Relaxed structures: Ta3Pd

Hydrostatic pressure was applied to Ta3Pd. The atoms and the lattice relaxed at each pressure.

Ta3Pd (Cmmm), relaxed in PBEsol:
{"group": "Cmmm", "cell": {"a": 3.443, "b": 4.409, "c": 8.831}, "sites": [["Pd", "2d", 0, 0, 0.5], ["Ta", "2a", 0, 0, 0], ["Ta", "4l", 0, 0.5, 0.2598]]}

Ta3Pd (Cmmm), relaxed in HSE06:
{"group": "Cmmm", "cell": {"a": 3.479, "b": 4.455, "c": 8.83}, "sites": [["Pd", "2d", 0, 0, 0.5], ["Ta", "2a", 0, 0, 0], ["Ta", "4l", 0, 0.5, 0.2588]]}

Ta3Pd (Cmmm), at 4 GPa, relaxed in r2SCAN:
{"group": "Cmmm", "cell": {"a": 3.447, "b": 4.412, "c": 8.822}, "sites": [["Pd", "2d", 0, 0, 0.5], ["Ta", "2a", 0, 0, 0], ["Ta", "4l", 0, 0.5, 0.2597]]}

Ta3Pd (Cmmm), at 4 GPa, relaxed in PBEsol:
{"group": "Cmmm", "cell": {"a": 3.418, "b": 4.382, "c": 8.791}, "sites": [["Pd", "2d", 0, 0, 0.5], ["Ta", "2a", 0, 0, 0], ["Ta", "4l", 0, 0.5, 0.2598]]}

Ta3Pd (Cmmm), at 4 GPa, relaxed in HSE06:
{"group": "Cmmm", "cell": {"a": 3.456, "b": 4.423, "c": 8.786}, "sites": [["Pd", "2d", 0, 0, 0.5], ["Ta", "2a", 0, 0, 0], ["Ta", "4l", 0, 0.5, 0.2591]]}

Ta3Pd (Cmmm), at 8 GPa, relaxed in r2SCAN:
{"group": "Cmmm", "cell": {"a": 3.422, "b": 4.386, "c": 8.785}, "sites": [["Pd", "2d", 0, 0, 0.5], ["Ta", "2a", 0, 0, 0], ["Ta", "4l", 0, 0.5, 0.2598]]}

Ta3Pd (Cmmm), at 8 GPa, relaxed in PBEsol:
{"group": "Cmmm", "cell": {"a": 3.394, "b": 4.358, "c": 8.754}, "sites": [["Pd", "2d", 0, 0, 0.5], ["Ta", "2a", 0, 0, 0], ["Ta", "4l", 0, 0.5, 0.2598]]}

Ta3Pd (Cmmm), at 8 GPa, relaxed in HSE06:
{"group": "Cmmm", "cell": {"a": 3.435, "b": 4.395, "c": 8.745}, "sites": [["Pd", "2d", 0, 0, 0.5], ["Ta", "2a", 0, 0, 0], ["Ta", "4l", 0, 0.5, 0.2593]]}

Ta3Pd (Cmmm), at 12 GPa, relaxed in r2SCAN:
{"group": "Cmmm", "cell": {"a": 3.399, "b": 4.362, "c": 8.75}, "sites": [["Pd", "2d", 0, 0, 0.5], ["Ta", "2a", 0, 0, 0], ["Ta", "4l", 0, 0.5, 0.2598]]}

Ta3Pd (Cmmm), at 12 GPa, relaxed in PBEsol:
{"group": "Cmmm", "cell": {"a": 3.372, "b": 4.335, "c": 8.72}, "sites": [["Pd", "2d", 0, 0, 0.5], ["Ta", "2a", 0, 0, 0], ["Ta", "4l", 0, 0.5, 0.2598]]}

Ta3Pd (Cmmm), at 12 GPa, relaxed in HSE06:
{"group": "Cmmm", "cell": {"a": 3.416, "b": 4.368, "c": 8.708}, "sites": [["Pd", "2d", 0, 0, 0.5], ["Ta", "2a", 0, 0, 0], ["Ta", "4l", 0, 0.5, 0.2595]]}
